Relaxed structures: amorphous W74Cu26

A learned potential made each cell by melting and quenching, and DFT then relaxed it at 0 K.

A cell of the glass, with its volume free (26 Cu and 74 W atoms), relaxed in r2SCAN:
100
Lattice="11.4999 0 0 0 11.4999 0 0 0 11.4999" pbc="T T T"
W 9.852 9.77 0.149
W 8.693 7.082 0.451
Cu 0.965 2.127 0.635
W 2.738 9.555 0.574
W 4.25 5.322 0.823
W 7.123 4.862 0.862
W 7.166 9.329 0.94
Cu 5.848 1.956 0.952
W 3.305 2.7 1.224
W 11.226 7.094 1.218
W 1.218 4.869 1.27
W 7.875 0.207 1.363
Cu 10.667 3.224 1.445
W 10.504 0.419 1.746
W 8.263 2.716 1.763
W 4.789 8.325 1.821
W 4.989 11.163 1.88
W 0.502 9.5 2.007
W 2.043 0.335 2.21
Cu 5.643 3.564 2.603
W 9.769 5.322 2.557
W 2.47 7.069 2.612
Cu 9.303 9.46 2.666
W 7.767 7.173 2.95
W 5.377 6.049 3.064
W 3.267 4.425 3.227
Cu 2.826 9.592 3.181
W 1.096 2.81 3.257
W 6.763 9.859 3.499
W 6.532 1.34 3.691
W 3.936 1.879 3.699
Cu 9.924 2.576 3.718
Cu 0.012 0.66 3.834
W 7.741 4.383 3.949
W 11.086 7.772 3.949
W 0.724 5.507 3.963
W 8.799 0.186 4.106
Cu 4.402 8.152 4.454
W 4.509 10.79 4.486
W 10.829 10.164 4.901
W 2.197 0.35 5.004
Cu 8.463 8.887 5.162
W 5.359 3.932 5.275
W 3.345 5.916 5.268
W 6.609 6.686 5.251
W 1.767 8.453 5.277
W 9.398 6.36 5.365
W 2.167 3.378 5.616
W 10.518 4.086 5.667
W 8.145 2.234 5.76
W 6.828 11.213 6.028
W 11.288 1.691 6.072
W 4.777 1.543 6.237
W 5.916 8.903 6.442
W 0.791 6.263 6.526
W 7.887 4.692 6.779
W 9.469 0.063 6.928
W 10.462 8.368 6.885
W 3.758 10.328 7.039
W 0.767 10.601 6.956
W 3.65 7.596 7.122
Cu 5.443 5.602 7.335
W 2.274 1.308 7.405
Cu 8.039 7.16 7.594
Cu 8.188 9.552 7.65
W 3.501 3.799 7.81
Cu 6.105 3.303 8.013
W 0.668 3.724 7.966
Cu 10.051 5.479 8.047
Cu 7.204 1.197 8.06
W 1.359 8.37 8.247
W 9.306 2.894 8.309
Cu 2.206 6 8.607
Cu 5.801 7.62 8.695
Cu 6.021 10.377 8.651
W 11.297 1.109 8.804
W 4.657 1.096 8.864
W 10.67 10.008 9.152
W 2.197 10.682 9.302
W 7.447 5.28 9.527
Cu 4.445 5.825 9.567
W 9.939 7.478 9.646
Cu 3.642 8.4 9.564
W 8.45 11.322 9.811
W 2.241 1.931 9.858
W 7.726 8.627 9.923
Cu 0.275 5.851 10.168
W 7.424 2.582 10.436
W 4.87 3.328 10.418
Cu 0.002 3.409 10.356
W 2.426 4.399 10.465
Cu 6.186 0.181 10.841
Cu 0.649 8.644 10.784
Cu 5.105 9.605 10.881
W 9.803 1.617 11.011
W 9.457 4.682 11.103
W 2.508 6.95 11.32
W 5.95 7.025 11.306
W 0.644 11.264 11.284
W 3.647 0.493 11.363

A cell of the glass, with its volume free (26 Cu and 74 W atoms), relaxed in r2SCAN:
100
Lattice="11.4989 0 0 0 11.4989 0 0 0 11.4989" pbc="T T T"
W 4.969 2.033 0.02
Cu 2.558 0.287 0.108
Cu 3.399 9.373 0.347
W 1.608 2.637 0.394
W 3.989 6.695 0.547
Cu 1.025 10.094 0.475
W 6.109 8.983 0.591
W 10.285 11.411 0.558
W 10.877 8.03 0.929
W 8.202 7.098 1.219
W 8.27 4.327 1.287
W 8.367 1.542 1.515
W 1.578 5.304 1.541
W 1.976 8.08 1.828
W 3.996 4.027 1.89
Cu 3.576 1.313 2.003
W 10.973 2.889 1.95
W 8.593 10.046 1.955
Cu 0.97 0.669 2.114
W 5.769 11.265 2.071
W 10.32 5.515 2.318
W 5.878 6.158 2.253
W 6.382 2.987 2.444
Cu 2.773 10.534 2.413
W 4.449 8.591 2.673
Cu 2.028 2.837 2.971
W 0.013 9.757 3.026
W 10.098 0.58 3.256
W 3.221 6.141 3.528
W 9.546 7.968 3.451
W 6.981 8.807 3.469
W 0.629 7.059 3.61
W 9.268 3.343 3.833
Cu 7.83 5.704 3.832
W 7.35 0.439 3.943
Cu 0.809 4.526 4.055
W 4.753 1.88 4.214
Cu 5.14 4.485 4.293
W 2.441 0.609 4.399
Cu 2.437 8.851 4.353
Cu 0.302 2.209 4.566
W 4.617 10.509 4.633
W 5.414 7.223 4.751
W 10.343 5.85 4.94
Cu 7.078 2.878 5.051
Cu 9.195 10.163 5.096
Cu 11.496 11.282 5.149
Cu 2.64 3.356 5.267
W 9.584 1.486 5.736
W 11.395 8.633 5.704
W 8.356 7.472 5.807
Cu 1.454 6.172 6.025
Cu 6.083 0.706 6.201
Cu 3.902 5.596 6.237
W 6.771 9.57 6.222
W 6.558 5.35 6.257
W 8.919 4.407 6.428
W 2.032 10.357 6.372
W 3.533 1.081 6.706
W 5.002 3.183 6.674
W 11.489 3.909 6.667
W 3.306 8.126 6.78
W 1.007 1.504 7.115
Cu 10.587 6.622 7.275
Cu 8.163 11.458 7.256
W 7.425 2.634 7.634
W 5.786 7.472 7.577
W 4.64 10.287 7.676
W 11.051 10.957 7.666
W 2.73 3.814 7.823
W 9.425 9.024 7.833
W 1.062 8.263 8.142
W 9.882 2.107 8.251
W 8.232 6.927 8.447
W 1.071 5.699 8.683
Cu 9.997 4.691 8.81
Cu 6.729 4.897 8.808
W 5.987 0.835 8.87
W 4.208 5.89 9.018
W 2.288 10.537 9.018
Cu 5.026 3.324 9.243
W 6.86 9.595 9.19
W 3.151 1.549 9.37
W 0.671 3.233 9.386
W 9.211 11.394 9.576
W 4.185 8.421 9.69
W 10.577 7.126 9.838
W 0.434 0.698 9.965
Cu 11.256 9.635 10.003
W 7.437 2.62 10.377
Cu 8.499 5.281 10.517
W 6.462 7.056 10.451
W 2.923 4.36 10.647
W 4.717 10.958 10.564
W 1.716 7.241 10.752
W 8.817 8.991 10.824
W 10.068 2.57 10.947
W 11.204 5.016 11.284
W 7.284 11.435 11.31
W 5.799 4.657 11.358

A cell of the glass, with its volume free (26 Cu and 74 W atoms), relaxed in r2SCAN:
100
Lattice="11.5055 0 0 0 11.5055 0 0 0 11.5055" pbc="T T T"
W 0.384 2.277 0.108
W 4.944 2.734 0.391
W 4.029 5.204 0.439
W 11.229 8.887 0.412
W 9.501 3.251 0.466
W 8.438 7.636 0.557
W 3.888 11.451 0.634
W 7.396 4.901 0.89
W 10.298 5.959 1.038
W 2.628 2.116 1.299
W 2.205 9.068 1.272
W 9 10.179 1.35
W 5.892 6.933 1.422
Cu 7.236 2.332 1.52
W 1.19 4.65 1.489
W 6.398 11.373 1.529
W 0.766 0.064 1.864
W 9.622 1.129 2.022
W 4.678 9.158 2.127
Cu 0.717 7.216 2.241
W 3.293 6.683 2.612
Cu 7.273 8.919 2.622
Cu 3.482 4.056 2.7
W 0.04 2.836 2.928
W 4.975 1.861 2.97
W 5.912 4.453 2.993
W 8.683 3.878 3.095
W 8.124 6.433 3.187
W 10.015 8.179 3.286
W 3.243 11.168 3.251
W 10.85 5.389 3.579
Cu 7.378 1 3.673
W 0.818 9.438 3.705
W 9.327 10.707 3.939
Cu 6.013 10.44 3.988
W 2.479 2.036 4.127
W 5.622 7.389 4.075
W 0.242 0.535 4.297
Cu 1.856 4.658 4.256
Cu 9.435 1.862 4.527
W 3.299 8.599 4.547
Cu 1.164 7.01 4.568
W 7.831 8.658 5.246
W 4.295 3.87 5.255
W 6.883 5.329 5.302
W 4.939 0.91 5.396
W 6.975 2.668 5.608
Cu 0.34 2.994 5.578
W 9.486 4.477 5.585
W 2.556 10.877 5.759
W 10.254 7.152 5.895
W 10.888 9.802 5.965
W 3.248 6.374 6.113
W 7.825 11.259 6.145
Cu 0.629 5.324 6.239
Cu 5.489 9.935 6.213
W 5.639 7.457 6.675
Cu 0.244 0.663 6.805
W 2.566 1.783 6.808
W 9.681 2.167 6.929
W 1.25 8.258 6.927
W 8.107 6.525 7.435
Cu 5.435 5.093 7.534
Cu 3.648 8.937 7.496
W 5.157 2.395 7.607
W 2.971 4.187 7.706
W 8.898 9.01 7.651
W 7.814 3.926 7.789
Cu 4.357 11.438 7.762
Cu 10.246 5.085 7.937
Cu 0.508 3.418 8.025
Cu 7.474 1.392 8.274
W 1.889 10.788 8.279
W 9.606 11.477 8.279
W 1.08 6.144 8.58
W 6.828 10.401 8.659
Cu 0.496 1.338 9.102
W 3.576 6.333 9.132
Cu 5.379 8.229 9.084
Cu 11.308 9.638 9.058
W 9.651 2.585 9.439
Cu 7.644 7.785 9.544
W 3.087 1.561 9.599
Cu 4.705 3.932 9.605
W 10.405 7.289 9.723
Cu 1.828 8.515 9.734
W 3.911 10.085 9.935
W 5.545 0.79 10.039
W 8.682 5.349 10.048
W 7.072 3.112 10.296
W 11.234 4.669 10.333
W 6.042 6.042 10.315
W 9.027 9.672 10.271
W 2.242 4.026 10.386
W 10.52 0.183 10.938
W 8.001 0.652 10.909
W 1.524 11.046 10.876
Cu 4.008 7.823 11.294
W 6.324 9.447 11.343
W 1.523 6.616 11.361

A cell of the glass, with its volume free (26 Cu and 74 W atoms), relaxed in r2SCAN:
100
Lattice="11.4873 0 0 0 11.4873 0 0 0 11.4873" pbc="T T T"
W 3.406 5.762 0.178
W 8.53 2.886 0.413
W 10.533 0.814 0.509
W 5.679 10.549 0.46
W 10.496 7.515 0.675
W 2.047 1.254 0.872
W 5.805 7.435 1.274
W 7.891 8.885 1.393
Cu 4.305 3.591 1.509
W 10.671 4.787 1.492
W 8.232 5.81 1.571
W 7.758 0.395 1.726
W 1.837 4.098 1.732
Cu 3.171 10.325 1.713
Cu 3.348 7.908 1.833
W 10.173 10.013 1.952
W 6.66 2.932 2.14
Cu 0.935 8.866 2.096
W 4.82 0.787 2.194
Cu 0.151 2.331 2.342
W 1.092 6.415 2.666
Cu 5.837 5.216 2.767
W 0.99 11.348 2.778
Cu 3.554 5.728 2.893
W 9.183 3.116 2.957
W 9.931 7.593 3.218
W 5.635 9.963 3.203
Cu 2.703 1.921 3.274
W 10.02 0.653 3.543
W 7.34 7.172 3.57
Cu 4.85 2.907 3.904
Cu 11.411 4.218 3.868
Cu 4.773 7.469 4.044
W 8.291 9.987 3.971
W 2.548 8.753 4.081
W 7.349 1.067 4.213
W 2.325 4.047 4.551
W 11.407 9.668 4.596
W 7.173 3.851 4.775
W 2.661 11.199 4.776
W 9.43 5.449 4.887
Cu 5.044 0.349 4.995
W 0.655 1.72 4.971
Cu 4.755 5.166 4.991
W 0.186 6.973 5.235
Cu 2.737 6.52 5.366
Cu 6.462 8.533 5.357
W 9.561 2.547 5.531
W 8.999 8.307 5.841
Cu 3.98 2.346 5.933
Cu 4.526 9.546 5.871
W 7.129 6.177 6.101
W 9.868 11.24 6.134
W 0.274 4.436 6.386
W 7.056 10.674 6.441
W 6.414 1.753 6.698
W 2.257 8.868 6.668
W 1.075 11.384 6.936
Cu 3.123 4.743 6.971
Cu 2.064 2.456 7.113
W 5.686 4.161 7.133
W 4.722 6.866 7.233
W 11.203 9.046 7.294
W 8.667 4.019 7.421
W 3.684 0.055 7.489
W 11.148 2.117 7.669
W 9.646 6.62 7.696
W 8.554 1.06 7.946
W 6.937 8.238 7.888
W 0.834 6.511 7.951
W 8.922 9.713 8.476
W 4.278 2.275 8.699
W 4.58 9.384 8.686
Cu 10.864 4.481 8.844
W 7.119 5.716 8.796
W 6.071 0.143 8.999
W 1.894 4.175 9.082
W 1.857 9.736 9.143
W 2.925 7.121 9.247
W 10.814 11.331 9.202
W 1.603 1.306 9.426
W 7.089 2.966 9.416
W 4.528 4.793 9.453
Cu 9.685 2.454 9.706
W 11.118 8.089 9.719
W 5.431 7.324 10.153
Cu 7.01 9.502 10.207
W 8.272 7.411 10.545
W 3.613 0.106 10.571
W 8.187 0.394 10.558
W 9.242 5.06 10.61
W 0.772 5.659 10.905
Cu 3.194 3.027 10.978
Cu 9.634 9.76 10.983
W 0.205 3.064 11.148
Cu 3.722 8.982 11.158
W 5.747 1.875 11.348
W 6.346 4.937 11.464
Cu 1.632 7.953 11.486
W 0.841 10.484 11.474

A cell of the glass, with its volume free (26 Cu and 74 W atoms), relaxed in r2SCAN:
100
Lattice="11.5076 0 0 0 11.5076 0 0 0 11.5076" pbc="T T T"
W 3.443 1.257 0.076
W 4.847 8.018 0.091
W 2.281 9.455 0.154
W 8.497 10.662 0.189
W 0.788 2.398 0.328
W 7.923 2.125 0.369
W 10.568 6.274 0.681
W 2.22 6.686 0.651
W 7.948 7.471 0.833
W 7.594 4.763 0.976
Cu 10.074 3.498 1.085
W 3.073 3.881 1.126
W 1.039 11.463 1.177
Cu 10.125 8.984 1.291
Cu 6.46 9.555 1.345
W 9.865 0.654 1.64
W 5.135 5.705 1.643
W 4.144 10.858 1.692
W 5.484 2.383 2.039
W 0.504 4.634 2.211
W 0.699 7.832 2.386
W 3.725 8.27 2.447
W 7.051 0.345 2.569
W 2.673 1.712 2.608
W 8.517 2.749 2.911
Cu 9.326 5.241 2.962
W 2.696 5.793 3.114
W 6.74 7.373 3.062
Cu 11.016 10.318 3.068
Cu 9.644 7.538 3.182
W 8.411 9.769 3.34
W 0.128 1.422 3.427
W 2.078 10.482 3.4
Cu 5.819 9.699 3.519
W 6.774 4.746 3.729
W 4.257 3.718 4.021
W 4.627 0.586 4.067
Cu 10.576 3.531 4.299
W 9.306 0.624 4.423
W 1.591 3.525 4.379
W 0.075 6.078 4.468
W 4.818 6.75 4.59
W 2.163 7.976 4.6
W 6.864 2.317 4.786
Cu 4.066 9.566 4.874
W 11.035 8.807 5.117
Cu 2.34 0.941 5.225
W 6.788 11.214 5.335
Cu 11.494 11.281 5.434
W 8.693 4.264 5.655
Cu 7.067 6.284 5.827
W 2.789 5.608 5.864
W 6.47 8.735 5.989
Cu 5.528 4.38 6.06
Cu 0.194 2.016 6.206
W 9.547 6.818 6.162
Cu 1.813 9.998 6.165
W 8.981 9.98 6.347
W 4.935 1.674 6.475
W 0.09 4.553 6.587
W 2.822 3.169 6.818
Cu 3.52 8.157 6.777
Cu 8.66 0.996 6.972
W 0.979 7.333 7.008
W 4.19 10.677 7.05
Cu 7.143 2.922 7.386
W 5.022 6.312 7.705
W 2.276 0.822 7.819
Cu 7.757 5.365 7.943
Cu 9.506 3.119 7.961
W 10.624 8.843 8.033
W 6.594 10.826 8.013
W 11.134 0.081 8.077
W 7.885 7.983 8.122
W 2 5.298 8.428
Cu 5.28 8.669 8.412
W 5.04 3.921 8.533
W 10.521 5.882 8.534
W 1.618 9.75 8.713
W 0.408 2.804 8.787
W 4.737 1.35 9.078
Cu 8.92 10.55 9.056
W 3.115 7.693 9.353
W 7.547 1.345 9.453
W 2.752 3.042 9.846
Cu 7.521 3.864 9.767
W 4.022 10.426 9.904
Cu 1.429 0.502 10.142
W 6.268 6.412 10.061
W 0.591 7.619 10.144
W 10.196 1.159 10.33
Cu 9.95 3.774 10.29
Cu 8.711 5.812 10.336
W 9.436 8.195 10.337
W 6.827 9.33 10.282
W 3.852 5.496 10.495
W 11.127 10.225 10.649
W 0.874 4.808 10.803
W 5.448 3.354 11.139
W 5.991 0.306 11.362

A cell of the glass, with its volume free (26 Cu and 74 W atoms), relaxed in r2SCAN:
100
Lattice="11.5159 0 0 0 11.5159 0 0 0 11.5159" pbc="T T T"
W 2.937 1.295 0.108
W 7.001 4.919 0.124
W 0.789 11.415 0.401
W 2.198 3.985 0.478
Cu 9.288 6.045 0.453
Cu 4.787 7.786 0.504
W 7.673 2.515 1.106
W 2.341 6.93 1.112
Cu 4.425 5.394 1.158
W 10.356 10.073 1.333
W 11.342 4.322 1.52
W 10.238 1.806 1.932
W 11.212 7.197 1.881
W 6.16 9.739 1.883
W 8.576 8.32 2.04
W 1.615 9.291 2.076
W 8.12 11.478 2.215
W 1.453 1.988 2.262
W 6.633 6.605 2.287
W 3.518 11.224 2.257
W 5.772 1.21 2.511
W 3.816 2.976 2.563
W 6.122 4.003 2.566
W 8.997 4.752 2.645
W 2.026 5.005 2.938
Cu 4.177 8.194 2.853
W 0.279 11.328 3.319
W 8.169 2.598 3.829
W 4.429 5.62 4.019
W 1.911 7.42 4.035
W 11.011 8.845 4.018
W 11.303 2.938 4.058
W 11.263 5.615 4.325
W 8.608 9.953 4.281
W 9.043 6.86 4.351
W 5.166 10.22 4.39
W 6.529 7.941 4.472
W 2.283 9.963 4.536
W 3.791 0.94 4.617
Cu 9.781 0.75 4.692
W 7.005 0.529 4.915
Cu 2.692 3.419 4.874
W 7.087 5.152 4.929
W 5.531 2.892 5.146
W 1.26 1.136 5.461
W 9.465 4.04 5.605
W 4.069 8.039 5.682
W 2.076 5.803 5.998
Cu 11.416 7.48 6.112
W 9.024 8.575 6.354
W 11.503 10.453 6.441
Cu 0.785 3.46 6.529
W 4.518 4.83 6.611
Cu 10.61 1.743 6.702
W 6.524 9.586 6.676
W 7.91 2.032 6.913
W 2.863 10.96 6.855
W 5.451 0.403 7.007
Cu 1.864 8.512 6.964
W 3.154 2.181 7.099
W 8.957 11.099 7.066
Cu 11.26 5.394 7.248
Cu 8.995 6.217 7.176
W 6.333 6.964 7.266
W 7.128 4.456 7.43
W 3.68 6.79 8.014
Cu 2.275 4.547 8.208
W 4.394 9.36 8.239
Cu 9.512 3.876 8.251
W 5.381 2.534 8.419
W 10.84 8.595 8.384
W 1.056 1.081 8.573
Cu 1.167 6.788 8.681
W 7.952 8.794 8.843
Cu 9.837 1.629 8.918
W 7.311 0.096 9.08
W 1.705 10.146 9.064
Cu 0.267 3.789 9.294
W 4.08 0.377 9.436
W 5.383 4.88 9.41
Cu 10.185 5.919 9.357
Cu 7.808 6.121 9.472
Cu 2.958 2.872 9.646
Cu 5.54 7.435 9.712
W 10.385 10.687 9.683
W 7.52 2.909 9.852
Cu 2.977 7.912 10.182
Cu 3.136 5.553 10.324
Cu 5.663 9.711 10.443
W 9.735 8.119 10.751
Cu 0.296 2.25 11.133
W 9.617 3.706 11.089
W 0.463 6.074 11.074
W 0.705 8.807 11.14
W 9.162 0.918 11.206
W 8.015 10.088 11.329
W 6.078 0.583 11.403
Cu 7.18 7.631 11.431
W 4.949 3.023 11.504
W 3.336 10.088 11.461
